Relaxed structures: P63mc ZnO(10-10) on P63/mmc MoTe2(0001)

2 cells of ZnO(10-10) on 3 of MoTe2(0001), with [1-213] along [1-100]; the film is strained by +2.2% and −5.0% in the plane and +1.7% along its normal. The learned potential PET-MAD placed the film on the substrate, for up to three pairs of terminations. DFT then relaxed up to 6 Å on each side of the interface, with the rest of the substrate held and the rest of the film rigid, and the same atoms of each slab alone.

The strained slab of P63mc ZnO(10-10) alone (32 O and 32 Zn atoms), relaxed in r2SCAN+rVV10:
64
Lattice="0 6.1415 0 -5.3187 -3.0708 0 0 0 34.56" pbc="T T F"
O -4.365 -1.496 6.81
O -1.706 3.11 6.811
Zn -3.468 0.048 7.176
Zn -0.809 4.654 7.176
Zn -0.712 1.759 7.708
Zn -3.372 3.294 7.707
O -1.686 0.066 7.857
O -4.346 1.602 7.857
O -0.359 2.363 9.632
O -3.019 3.898 9.631
Zn -2.044 -0.553 9.73
Zn -4.703 0.982 9.731
Zn -4.684 -2.057 10.64
Zn -2.025 2.549 10.64
O -3.012 0.842 10.687
O -0.352 5.448 10.687
O -4.35 -1.48 12.496
Zn -3.364 0.226 12.508
O -1.69 3.126 12.496
Zn -0.704 4.832 12.508
O -1.69 0.055 13.519
O -4.349 1.59 13.519
Zn -0.704 1.761 13.507
Zn -3.363 3.296 13.507
O -0.361 2.359 15.344
O -3.02 3.894 15.344
Zn -2.034 -0.542 15.355
Zn -4.693 0.993 15.355
Zn -4.693 -2.078 16.355
O -3.02 0.823 16.367
Zn -2.034 2.528 16.355
O -0.36 5.429 16.367
O -4.35 -1.48 18.192
Zn -3.364 0.226 18.203
O -1.69 3.126 18.192
Zn -0.704 4.832 18.203
O -1.69 0.055 19.215
O -4.349 1.59 19.215
Zn -0.704 1.761 19.203
Zn -3.363 3.296 19.203
O -0.361 2.359 21.039
O -3.02 3.894 21.039
Zn -2.034 -0.542 21.051
Zn -4.693 0.993 21.051
Zn -4.693 -2.078 22.051
O -3.02 0.823 22.062
Zn -2.034 2.528 22.051
O -0.36 5.429 22.062
O -4.342 -1.461 23.873
Zn -3.354 0.246 23.918
O -1.682 3.145 23.873
Zn -0.695 4.853 23.918
Zn -0.714 1.75 24.828
Zn -3.373 3.286 24.828
O -1.689 0.061 24.927
O -4.348 1.596 24.927
O -0.357 2.37 26.702
O -3.017 3.905 26.702
Zn -2.042 -0.544 26.852
Zn -4.702 0.992 26.852
Zn -4.799 -2.254 27.382
Zn -2.139 2.352 27.382
O -3.036 0.808 27.75
O -0.377 5.414 27.75
